Relaxed structures: Pt3Ni on amorphous HfSiO4

The learned potential PET-MAD made the oxide and the electrode by melting and quenching. DFT then relaxed the atoms toward forces of 0.1 eV/Å.

A periodic stack of oxide and electrode (Hf19Ni22O76Pt65Si19), relaxed in r2SCAN:
201
Lattice="10.5 0 0 0 10.5 0 0 0 27.4343" pbc="T T T"
O 3.818 0.782 0.037
O 10.212 7.752 0.026
Hf 8.427 6.175 0.186
O 1.434 9.981 0.382
O 10.089 2.882 0.52
O 4.306 8.474 0.513
O 6.97 4.902 0.552
Si 5.768 3.933 0.998
O 4.28 4.713 1.101
O 9.465 0.019 1.503
Hf 0.941 6.762 1.567
O 7.624 7.416 1.728
O 3.002 6.644 1.797
O 9.721 5.81 2.013
Hf 7.802 9.382 2.013
Si 1.732 10.005 1.991
Hf 9.911 1.875 2.147
Si 4.611 8.99 2.07
O 5.946 9.93 2.084
O 1.634 4.599 2.258
Si 3.186 5.101 2.319
O 3.258 9.804 2.419
O 6.026 3.404 2.485
O 0.83 8.703 2.466
O 1.243 0.936 2.648
O 8.076 1.855 2.905
O 4.959 7.721 2.991
Si 7.216 3.079 3.555
O 8.193 4.416 3.651
Hf 7.961 6.502 3.661
O 1.156 6.633 3.674
O 8.787 8.582 3.702
O 3.831 4.826 3.764
O 0.006 2.793 3.85
Hf 0.13 4.85 3.89
Hf 0.143 8.174 4.476
Hf 1.521 1.657 4.722
O 1.337 9.955 4.743
O 6.517 2.685 4.945
O 9.561 6.347 4.865
O 6.586 6.65 4.949
O 4.314 9.392 4.912
O 3.393 1.93 5.03
Hf 4.776 7.46 4.978
O 1.643 4.216 5.161
Si 3.108 4.925 5.283
O 3.115 6.511 5.533
Hf 5.004 2.339 6.148
O 4.168 4.242 6.309
Si 1.283 9.971 6.42
O 0.831 1.036 6.497
O 0.342 8.633 6.539
Si 4.278 9.691 6.503
O 5.154 0.48 6.811
O 4.9 8.235 6.961
O 2.744 9.781 7.064
Ni 4.484 4.618 8.226
Pt 8.164 6.881 8.196
Pt 0.475 7.107 8.279
Ni 7.127 4.644 8.462
Pt 4.067 7.071 8.479
Pt 9.674 4.805 8.652
Pt 1.899 4.873 8.653
Pt 5.84 2.51 8.784
Pt 3.097 2.505 8.873
Pt 0.525 2.683 9.337
Pt 8.363 2.684 9.393
Pt 9.679 0.437 9.804
Pt 7.048 0.444 9.92
Pt 1.824 0.45 9.964
Pt 4.473 0.526 10.079
Pt 5.681 8.556 10.073
Pt 8.341 8.619 10.093
Pt 5.851 5.883 10.159
Pt 3.054 8.606 10.379
Pt 0.47 8.701 10.382
Pt 3.25 5.928 10.671
Pt 8.392 6.1 10.736
Pt 4.546 3.529 10.813
Pt 0.568 6.173 10.831
Ni 1.85 3.836 11.278
Pt 9.783 4.003 11.633
Pt 6.878 4.125 11.806
Pt 8.186 1.805 12.001
Pt 0.436 1.692 12.083
Pt 3.077 1.746 12.149
Ni 4.947 7.203 12.121
Ni 5.647 1.65 12.237
Pt 6.714 9.604 12.288
Pt 9.361 9.862 12.364
Pt 4.1 9.734 12.488
Pt 1.462 9.829 12.68
Pt 2.358 7.246 12.784
Ni 3.717 4.392 12.876
Pt 8.411 7.418 12.97
Ni 0.112 6.285 13.298
Pt 1.248 4.168 13.743
Pt 8.528 4.85 13.813
Pt 5.904 5.681 13.867
Ni 9.508 2.493 14.055
Pt 7.799 0.601 14.33
Pt 6.577 3.033 14.284
Ni 4.351 7.984 14.288
Ni 5.356 0.158 14.381
Pt 4.007 2.361 14.484
Pt 1.433 1.613 14.633
Ni 9.306 9.125 14.704
Pt 3.333 5.756 14.794
Pt 6.759 8.431 14.763
Pt 1.069 8.213 14.889
Pt 3.03 10.007 14.986
Pt 9.285 6.732 15.437
Pt 10.184 3.983 15.935
Ni 2.36 3.725 16.025
Pt 9.911 0.616 16.058
Ni 4.917 4.178 16.11
Ni 1.201 5.978 16.053
Ni 5.355 6.697 16.139
Ni 8.188 2.395 16.233
Pt 7.387 4.877 16.347
Pt 5.782 1.551 16.361
Ni 3.114 7.892 16.439
Ni 7.675 10.038 16.642
Ni 3.224 1.244 16.744
Pt 5.189 9.32 16.705
Pt 7.388 7.394 17.32
Pt 9.742 8.608 17.275
Pt 1.492 9.958 17.31
Pt 3.496 5.694 17.554
Pt 0.926 2.16 17.657
Pt 9.561 6.066 17.984
Pt 3.521 3.159 18.245
Pt 6.185 3.453 18.23
Pt 1.463 7.344 18.243
Pt 9.063 3.484 18.317
Pt 1.183 4.633 18.398
Ni 9.855 0.256 18.517
Pt 7.615 1.261 18.541
Ni 5.097 7.333 18.538
Pt 4.977 0.976 18.799
Pt 3.506 9.227 18.767
Pt 6.579 9.297 18.962
Ni 2.448 0.983 19.164
Hf 3.116 5.747 20.269
O 4.958 6.584 20.307
O 9.925 10.085 20.303
O 7.777 8.181 20.445
O 1.849 1.713 21.058
Si 9.058 8.929 21.105
O 7.73 5.073 21.16
O 3.21 4.042 21.254
Hf 10.446 1.206 21.431
O 4.502 1.652 21.481
O 9.383 2.831 21.527
Hf 6.591 6.629 21.521
O 1.952 6.72 21.491
Si 3.148 2.507 21.675
O 10.107 7.883 21.722
O 10.289 5.242 21.827
Si 8.954 4.349 21.94
Si 0.518 6.634 22.211
O 8.504 9.954 22.279
O 5.388 5.987 23.004
O 7.364 7.72 23.006
O 5.931 9.937 22.997
O 0.402 0.529 23.203
Hf 5.288 1.226 23.271
O 7.027 2.06 23.308
Si 7.393 9.289 23.283
O 3.137 2.411 23.372
O 8.446 4.303 23.502
O 0.687 6.654 23.822
O 3.362 4.841 24.22
Si 7.389 3.324 24.252
Si 4.946 5.287 24.367
Si 2.653 3.44 24.589
O 5.916 3.964 24.559
Si 0.841 0.065 24.673
O 1.061 3.496 24.744
O 7.899 9.552 24.81
O 2.431 0.007 24.874
O 0.265 9.082 25.234
O 4.93 1.106 25.272
O 8.19 2.893 25.586
Hf 0.784 7.072 25.695
O 0.01 0.965 25.818
O 4.944 6.032 25.81
O 5.571 9.015 25.809
O 2.702 7.928 25.924
O 3.268 2.979 26.023
Hf 10.04 3.322 26.045
Si 7.133 8.803 26.043
O 7.584 7.267 26.238
Hf 3.766 9.752 26.205
O 9.796 5.334 26.325
Si 4.411 1.968 26.564
Hf 10.045 9.859 27.065
O 1.764 5.995 27.159
Hf 3.697 6.672 27.175
O 5.567 2.77 27.345
O 7.903 9.544 27.326

A periodic stack of oxide and electrode (Hf19Ni22O76Pt65Si19), relaxed in r2SCAN:
201
Lattice="10.5 0 0 0 10.5 0 0 0 26.7875" pbc="T T T"
Si 6.01 6.382 0.029
O 4.874 3.427 0.093
O 6.919 5.012 0.065
Si 3.272 3.711 0.157
Si 6.487 3.455 0.3
O 2.798 5.267 0.325
O 6.787 7.742 0.31
O 2.962 7.981 0.263
Si 2.428 9.508 0.33
O 10.211 6.125 0.81
Si 9.84 9.944 0.856
O 6.019 10.371 0.979
Si 3.329 6.603 1.098
O 0.976 9.627 1.141
O 4.913 6.338 1.24
O 3.301 10.409 1.426
O 2.803 2.896 1.492
O 9.008 8.782 1.526
O 10.235 3.475 1.629
O 7.127 2.901 1.657
O 9.827 0.802 1.754
Si 4.827 0.012 2.118
Hf 7.112 8.675 2.054
Hf 10.465 5.169 2.542
O 2.673 6.715 2.539
Hf 8.831 2.498 2.575
Hf 1.153 0.536 2.927
O 5.005 9.121 3.007
O 4.937 1.237 3.123
Si 2.803 3.211 3.081
O 7.043 7.106 3.199
O 1.697 4.367 3.347
O 7.538 10.259 3.33
O 8.966 4.346 3.697
O 2.481 1.779 3.797
O 4.095 3.717 3.885
O 10.334 1.661 4.004
O 1.106 9.718 4.215
O 0.593 6.364 4.303
O 7.787 2.159 4.379
Hf 2.694 6.034 4.427
Si 7.517 0.549 4.705
O 4.664 6.508 4.825
Si 7.32 7.122 4.785
O 8.87 7.539 4.893
Hf 4.575 1.933 5.02
Hf 4.666 8.656 5
O 2.744 7.942 5.202
O 6.108 0.532 5.522
O 7.035 5.679 5.49
Si 10.12 6.786 5.524
O 6.513 8.291 5.54
O 8.817 0.203 5.635
Si 10 1.327 5.574
Hf 8.113 3.894 5.588
O 3.62 10.401 5.62
O 5.961 3.382 5.702
O 3.013 4.9 6.117
O 9.619 5.411 6.24
Hf 1.765 9.445 6.152
O 9.661 2.713 6.321
Hf 5.082 5.134 6.296
O 0.793 0.754 6.361
O 0.399 7.876 6.45
Pt 3.15 3.15 7.241
Pt 4.191 9.815 7.746
Pt 6.642 0.575 7.752
Ni 0.804 2.101 7.794
Pt 4.255 7.09 8.223
Pt 9.327 5.465 8.296
Pt 7.64 3.353 8.441
Ni 1.964 5.958 8.494
Pt 10.459 7.897 8.515
Pt 6.421 8.471 8.63
Pt 6.552 5.733 8.681
Pt 5.204 2.494 8.833
Ni 2.315 8.599 8.825
Pt 2.853 1.271 8.983
Pt 8.595 9.778 9.072
Pt 0.597 10.441 9.273
Pt 4.09 4.819 9.547
Pt 1.584 3.659 9.663
Pt 9.734 2.434 9.827
Ni 8.248 7.287 9.908
Pt 7.282 1.345 10.093
Pt 4.397 9.268 10.285
Pt 0.412 5.966 10.451
Pt 8.381 4.882 10.647
Pt 2.894 6.933 10.679
Ni 6.033 3.843 10.93
Pt 5.634 6.761 11.033
Pt 10.166 8.548 11.029
Ni 2.068 9.398 11.132
Pt 3.763 2.657 11.19
Pt 7.147 9.11 11.306
Ni 9.327 0.408 11.443
Pt 1.225 1.414 11.383
Pt 5.457 0.719 11.771
Ni 2.433 4.808 11.865
Pt 0.057 3.822 12.116
Pt 7.968 2.722 12.252
Ni 1.358 7.427 12.633
Pt 9.489 6.32 12.666
Pt 3.753 8.256 12.816
Pt 3.104 0.315 12.933
Pt 7.001 5.206 12.957
Ni 0.538 9.867 13.09
Pt 4.395 5.584 13.159
Ni 8.783 8.638 13.175
Pt 7.763 0.341 13.394
Pt 5.36 2.907 13.38
Pt 2.294 2.814 13.455
Pt 6.266 7.838 13.466
Pt 10.182 1.649 13.707
Ni 1.146 5.396 13.849
Ni 5.339 10.144 13.977
Pt 9.029 4.121 14.436
Pt 0.051 7.754 14.712
Pt 2.256 9.315 14.925
Pt 8.116 6.638 14.998
Pt 2.876 6.712 15.03
Ni 9.583 10.146 15.231
Pt 3.897 1.381 15.273
Pt 3.679 4.11 15.273
Ni 7.241 9.206 15.262
Pt 6.658 1.501 15.368
Pt 6.505 4.171 15.462
Ni 5.51 6.506 15.534
Pt 0.911 3.662 15.555
Ni 4.609 8.77 15.636
Pt 1.32 1.083 15.947
Pt 9.261 2.063 16.194
Pt 10 5.57 16.865
Pt 1.273 7.775 17.117
Pt 9.066 8.13 17.051
Pt 7.863 0.048 17.322
Pt 5.156 0.137 17.316
Pt 2.257 5.305 17.273
Ni 2.865 9.786 17.326
Pt 7.375 5.706 17.429
Pt 6.41 8.194 17.376
Ni 0.166 9.958 17.427
Pt 3.877 7.448 17.575
Pt 3.694 2.541 17.694
Pt 6.358 2.596 17.744
Pt 4.9 4.925 17.672
Ni 8.637 3.56 18.069
Pt 0.672 3.508 18.308
Pt 1.701 1.11 18.539
Ni 9.622 1.358 18.49
Ni 2.981 4.216 19.34
O 8.689 3.954 19.948
O 8.755 6.732 20.31
O 9.596 1.082 20.398
O 1.637 1.704 20.663
Si 8.092 5.262 20.682
Hf 10.332 2.934 20.755
O 6.504 5.19 20.833
O 3.47 3.614 21.148
O 7.331 0.272 21.454
Si 8.816 0.77 21.799
O 5.657 2.286 21.792
Si 2.473 2.498 21.799
Si 9.446 6.843 21.814
Hf 5.305 4.227 22.046
O 0.527 7.043 21.981
O 8.987 5.245 22.132
Si 6.13 0.873 22.369
O 8.892 2.357 22.372
O 1.16 3.424 22.372
O 4.965 10.29 22.547
O 8.617 7.882 22.714
O 9.569 10.355 22.853
O 2.953 1.646 23.078
O 4.158 5.574 23.087
O 1.656 9.463 23.247
O 6.159 7.308 23.28
O 6.599 4.166 23.58
Hf 1.607 7.407 23.604
O 6.902 1.233 23.823
Hf 3.465 10.271 23.82
Si 4.78 6.795 23.941
Si 7.559 7.795 23.948
O 3.616 7.971 23.923
Hf 8.01 3.067 24.145
Hf 0.973 3.469 24.443
O 1.138 5.623 24.54
Hf 0.155 10.214 24.479
O 0.191 1.689 24.589
O 7.284 9.202 24.685
O 0.237 7.992 24.935
O 9.578 4.156 24.994
O 8.187 6.715 24.975
O 4.744 0.126 25.311
O 5.107 6.387 25.468
O 2.493 3.185 25.65
Hf 6.582 0.237 25.666
Hf 9.944 6.168 25.667
O 2.134 10.141 25.67
O 7.148 2.417 25.961
O 9.424 10.248 26.134

A periodic stack of oxide and electrode (Hf19Ni22O76Pt65Si19), relaxed in r2SCAN:
201
Lattice="10.5 0 0 0 10.5 0 0 0 26.6917" pbc="T T T"
O 5.77 6.92 0.078
O 9.165 8.479 0.085
O 4.389 0.066 0.396
O 9.57 0.889 0.363
Hf 6.083 3.433 0.436
O 6.569 1.364 0.533
O 6.544 9.304 0.831
O 2.048 8.861 0.853
O 4.428 4.792 0.969
Hf 2.502 0.503 1.215
Si 5.768 0.153 1.311
O 9.322 6.263 1.254
O 2.267 6.468 1.339
O 0.491 4.026 1.406
Si 5.942 7.865 1.39
Hf 2.422 4.224 1.631
O 2.98 2.295 1.753
Si 9.623 0.948 1.991
O 4.529 8.118 2.091
O 6.906 4.225 2.173
Hf 9.296 4.343 2.295
O 7.108 7.336 2.333
O 0.721 0.683 2.392
Hf 8.87 8.171 2.422
O 9.094 2.365 2.534
O 8.814 10.139 2.481
Hf 2.594 7.907 2.739
O 5.558 0.29 2.865
O 2.904 10.005 3.097
O 0.565 8.174 3.189
O 2.42 4.534 3.56
O 5.097 5.728 3.621
Si 6.169 4.478 3.663
O 9.935 5.207 3.911
O 5.497 3.077 4.091
Hf 1.571 0.526 4.388
O 8.867 8.102 4.394
Hf 4.828 9.833 4.445
O 1.202 2.394 4.573
O 3.43 7.591 4.555
O 7.302 4.959 4.695
O 5.849 8.182 4.72
Si 10.418 8.324 4.732
Si 4.905 6.867 4.782
Si 2.05 3.734 4.929
O 0.353 9.775 5.289
Si 10.351 5.576 5.447
O 3.301 0.447 5.457
O 5.949 0.474 5.601
O 0.477 7.089 5.587
O 3.328 3.333 5.792
Hf 4.997 2.304 5.879
O 1.094 4.641 5.864
O 5.216 6.094 6.185
O 9.143 5.458 6.493
O 6.305 3.502 6.746
Hf 7.152 5.296 6.673
Ni 2.813 0.046 7.323
Pt 6.848 10.268 7.446
Pt 0.335 0.33 8.019
Ni 4.737 6.385 8.009
Pt 2.342 7.249 8.19
Pt 4.545 8.928 8.247
Pt 6.862 7.708 8.331
Pt 4.832 1.071 8.457
Pt 8.497 1.502 8.507
Pt 0.088 3 8.469
Pt 5.205 3.816 8.544
Pt 2.565 4.567 8.499
Pt 10.461 8.27 8.544
Pt 0.021 5.566 8.693
Pt 2.449 1.944 9.096
Pt 8.193 4.133 9.178
Pt 2.217 9.638 9.548
Pt 8.361 9.588 9.477
Ni 6.553 2.139 9.875
Pt 6.332 5.825 10.148
Pt 8.797 6.962 10.236
Pt 3.861 6.997 10.318
Ni 1.139 6.885 10.403
Pt 0.232 1.069 10.536
Pt 3.967 4.318 10.723
Pt 1.204 3.856 10.769
Ni 6.569 8.279 10.795
Pt 4.384 1.749 11.035
Ni 8.645 2.282 10.994
Ni 0.011 9.056 11.007
Pt 4.428 9.539 11.064
Pt 6.9 0.279 11.447
Ni 7.034 3.922 11.547
Pt 9.405 4.79 11.602
Ni 2.261 8.315 11.949
Pt 2.253 0.38 12.026
Pt 2.308 5.757 12.345
Ni 4.871 6.066 12.319
Ni 9.223 0.252 12.446
Ni 0.011 6.988 12.522
Pt 8.464 8.417 12.533
Pt 7.335 6.054 12.847
Pt 10.405 2.374 12.866
Pt 2.503 3.007 12.899
Pt 5.151 3.436 12.978
Pt 5.665 8.304 13.097
Pt 7.602 2.228 13.305
Pt 4.851 0.525 13.369
Pt 0.629 9.361 13.55
Pt 0.307 4.814 13.804
Pt 3.333 7.486 14.078
Pt 7.301 10.18 14.177
Pt 2.531 0.466 14.621
Pt 5.192 5.615 14.69
Ni 2.707 5.045 14.817
Pt 8.706 5.882 15.068
Pt 0.851 7.041 15.065
Pt 9.609 0.606 15.195
Pt 3.908 2.789 15.188
Pt 9.171 3.206 15.191
Pt 9.134 8.496 15.17
Ni 6.728 7.513 15.297
Pt 1.299 2.675 15.411
Pt 6.613 3.619 15.418
Pt 4.846 9.351 15.503
Ni 5.909 1.166 15.654
Ni 2.275 8.873 15.917
Ni 3.991 7.067 16.439
Pt 0.605 4.856 16.667
Ni 3.719 0.665 16.863
Pt 7.355 9.889 16.885
Pt 1.2 0.341 17.006
Pt 3.234 4.85 17.245
Pt 5.82 5.487 17.366
Pt 7.651 2.036 17.473
Pt 5.107 2.811 17.514
Pt 8.355 4.628 17.485
Ni 1.851 6.903 17.507
Pt 7.972 7.305 17.529
Pt 10.496 8.558 17.473
Pt 10.236 2.548 17.668
Ni 9.382 0.233 17.765
Ni 2.283 2.55 17.765
Pt 5.597 8.252 17.853
Pt 3.086 8.986 18.172
Ni 5.622 0.36 18.362
Pt 10.138 6.246 18.554
Si 4.213 2.446 19.512
O 2.574 2.399 19.789
O 4.793 0.997 20.122
O 4.857 3.701 20.326
O 3.442 9.136 20.402
O 1.774 6.981 21.072
O 7.376 2.506 21.345
Si 3.141 7.82 21.262
O 4.415 6.793 21.352
O 10.407 2.048 21.717
Hf 1.799 2.485 21.675
Hf 4.095 0.088 21.814
O 1.561 4.422 21.877
Hf 5.773 3.359 21.978
O 2.069 0.404 22.244
Si 1.234 5.943 22.234
O 3.929 2.219 22.318
O 6.539 5.415 22.42
O 5.771 9.732 22.418
Hf 8.703 1.793 22.521
O 10.149 6.163 22.485
O 8.32 10.366 22.462
Si 5.055 6.084 22.657
O 3.059 8.551 22.785
O 4.286 4.676 22.989
O 7.649 7.846 23.068
Si 7.2 9.387 23.073
Hf 8.417 6.025 23.336
O 2.11 6.327 23.571
O 8.547 3.88 23.668
O 5.829 2.306 23.884
O 4.76 7.082 23.905
O 1.928 2.359 23.959
Si 3.147 7.455 24.127
O 3.942 0.265 24.21
Hf 1.898 10.42 24.169
Hf 3.925 3.255 24.388
O 10.491 10.027 24.499
O 8.528 1.604 24.662
O 7.07 9.88 24.704
Si 8.805 3.157 25.116
O 2.408 8.555 25.124
Hf 5.531 0.761 25.193
O 8.774 6.275 25.239
O 5.319 4.711 25.399
Si 1.365 2.683 25.488
O 10.377 3.242 25.481
Hf 8.976 10.21 25.658
O 3.32 6.594 25.826
O 2.446 3.784 25.95
O 1.684 1.145 26.065
O 4.646 2.387 26.051
O 0.65 6.917 26.067
O 7.887 3.665 26.334
Si 4.674 5.813 26.398
Si 9.591 6.912 26.471
Si 2.052 7.485 26.638

A periodic stack of oxide and electrode (Hf19Ni22O76Pt65Si19), relaxed in r2SCAN:
201
Lattice="10.5 0 0 0 10.5 0 0 0 27.1666" pbc="T T T"
Hf 1.832 8.621 0.015
O 3.898 9.396 0.077
Si 8.96 8.387 0.216
O 2.046 2.543 0.285
Hf 7.695 3.628 0.547
O 5.663 7.184 0.505
O 8.685 9.979 0.514
O 1.376 10.303 0.837
Hf 0.361 3.867 0.961
O 4.362 1.242 1.05
O 2.86 7.254 1.325
O 7.242 1.655 1.52
O 8.687 7.454 1.487
Si 7.702 0.074 1.648
Hf 2.278 1.206 1.8
Hf 4.856 8.468 1.762
O 5.887 3.963 1.911
O 8.988 4.525 1.871
O 6.381 9.705 1.938
O 0.788 5.713 2.241
O 0.589 2.361 2.403
Si 2.008 6.729 2.622
Hf 5.427 2.067 2.661
O 3.393 9.687 2.711
Hf 9.247 6.207 2.945
O 8.642 10.495 3.033
O 1.234 8.132 3.102
O 3.449 2.435 3.228
O 5.39 7.427 3.393
Hf 5.49 5.278 3.471
O 7.332 5.846 3.709
Si 2.171 9.361 3.736
O 1.533 0.383 3.752
O 3.051 6.161 3.76
O 5.581 0.754 4.11
Hf 10.161 1.56 4.089
O 8.726 7.98 4.101
O 8.414 2.461 4.315
O 5.92 3.397 4.402
Si 8.694 9.563 4.411
O 9.817 5.436 4.748
Hf 2.705 2.25 5.108
Hf 6.81 7.457 5.085
O 2.643 8.758 5.128
O 9.839 10.357 5.184
Si 7.227 2.931 5.282
O 7.308 9.519 5.274
O 0.764 2.454 5.405
O 5.308 5.944 5.425
Hf 3.619 7.102 5.627
Hf 5.622 0.106 5.94
O 5.174 8.496 5.977
O 3.761 0.935 6.129
O 2.946 3.89 6.079
Si 9.005 5.299 6.111
O 7.784 4.184 6.16
O 6.817 1.739 6.336
O 8.133 6.668 6.457
O 2.336 6.366 6.96
O 10.083 4.869 7.26
Hf 1.614 4.529 7.389
Pt 9.917 0.583 7.985
Ni 3.601 0.827 7.986
Ni 7.536 1.754 8.136
Pt 4.486 8.801 8.088
Pt 6.772 4.338 8.411
Ni 8.145 7.116 8.354
Ni 2.275 7.571 8.445
Pt 10.286 8.424 8.562
Pt 1.761 10.025 8.675
Pt 4.554 2.8 8.979
Ni 9.13 4.999 9
Pt 1.348 2.165 9.08
Pt 5.765 6.787 9.127
Pt 8.037 9.663 9.096
Pt 5.734 0.337 9.358
Pt 9.311 2.545 9.639
Pt 2.556 4.36 9.836
Pt 0.63 6.262 9.813
Pt 6.71 2.684 10.43
Ni 5.014 4.807 10.372
Ni 4.045 9.061 10.404
Pt 3.219 0.892 10.538
Pt 3.376 6.708 10.573
Pt 10.32 0.207 10.69
Pt 8.929 7.564 10.655
Pt 7.485 5.367 10.777
Pt 6.497 8.526 10.942
Pt 1.554 8.665 10.954
Pt 0.258 4.072 11.231
Pt 7.746 0.418 11.548
Ni 4.132 3.004 11.512
Ni 1.352 1.892 11.913
Pt 8.499 3.146 12.277
Pt 5.292 6.492 12.334
Pt 5.222 10.37 12.283
Pt 1.399 6.428 12.406
Pt 9.313 5.868 12.717
Pt 9.905 8.805 12.812
Pt 3.481 8.519 12.872
Pt 6.137 2.257 12.98
Pt 2.302 3.923 13.034
Ni 1.642 10.241 13.025
Pt 9.844 0.952 13.195
Ni 6.961 4.9 13.304
Pt 3.526 1.521 13.395
Pt 7.458 7.673 13.38
Ni 4.683 4.223 13.473
Ni 10.496 3.292 13.725
Ni 7.744 10.153 14.002
Pt 3.296 6.154 14.199
Ni 8.07 2.076 14.618
Ni 1.389 1.583 14.699
Pt 1.485 8.245 14.687
Pt 5.446 8.881 14.659
Pt 0.826 5.373 14.85
Pt 8.71 4.542 14.996
Pt 5.785 6.253 15.119
Pt 9.53 7.355 15.089
Pt 5.736 0.902 15.228
Pt 6.063 3.573 15.447
Pt 3.177 10.227 15.424
Pt 10.066 10.164 15.474
Pt 3.684 2.419 15.994
Ni 3.698 7.771 16.111
Pt 10.033 2.481 16.216
Ni 3.913 4.969 16.247
Pt 7.646 8.781 16.241
Pt 7.912 0.908 16.896
Pt 1.776 3.891 16.91
Pt 7.775 6.183 16.905
Pt 1.735 6.591 17.13
Ni 1.483 9.11 17.053
Pt 1.509 1.171 17.204
Pt 7.914 3.564 17.449
Pt 10.069 5.063 17.358
Pt 5.725 7.421 17.734
Pt 9.894 7.704 17.727
Pt 5.762 10.059 17.668
Ni 5.782 4.771 17.8
Pt 5.822 2.195 18.092
Pt 9.831 10.284 18.176
Ni 3.656 3.364 18.418
Pt 3.572 8.63 18.502
Pt 3.679 0.776 18.572
Pt 3.764 5.948 18.583
Ni 7.775 8.852 18.636
Pt 1.548 10.038 19.393
O 0.612 4.389 20.071
O 3.21 3.36 20.281
O 8.817 6.054 20.546
O 7.591 8.98 20.502
O 8.767 3.369 20.608
Hf 4.727 1.956 20.848
Si 9.669 4.697 20.801
Si 1.905 4.027 21.007
O 5.576 0.195 21.324
O 6.296 2.942 21.342
O 8.098 0.968 21.43
Si 7.104 10.194 21.523
Si 7.842 2.554 21.647
O 2.388 5.405 21.684
Hf 7.93 7.371 21.773
O 1.505 2.904 22.107
O 10.1 4.758 22.354
O 6.261 6.593 22.441
O 2.494 7.853 22.615
O 7.449 9.276 22.864
O 3.96 2.45 22.978
Si 2.455 6.296 23.023
O 2.146 0.593 23.124
O 8.187 2.961 23.181
O 9.275 7.111 23.183
Si 2.32 2.178 23.292
Si 10.041 5.746 23.616
O 3.907 5.894 23.704
Si 5.523 5.982 23.746
Hf 2.958 9.394 23.724
O 6.212 4.471 23.929
O 6.32 1.022 24.008
O 1.127 5.997 23.968
O 4.839 9.129 24.136
Si 7.761 3.908 24.413
O 8.974 4.973 24.641
Hf 5.166 2.506 24.699
O 1.884 2.806 24.717
Hf 6.541 9.745 24.691
O 5.985 6.799 25.061
O 2.072 8.844 25.288
O 4.015 1.051 25.563
O 7.123 3.054 25.667
O 4.008 3.706 25.89
Si 2.421 3.491 26.123
O 7.784 8.041 26.236
Si 6.699 6.788 26.525
O 6.158 10.497 26.54
O 1.46 4.705 26.626
Si 4.611 0.301 26.864
O 7.386 5.399 26.881
O 10.445 8.102 26.882
O 9.467 3.049 27.08
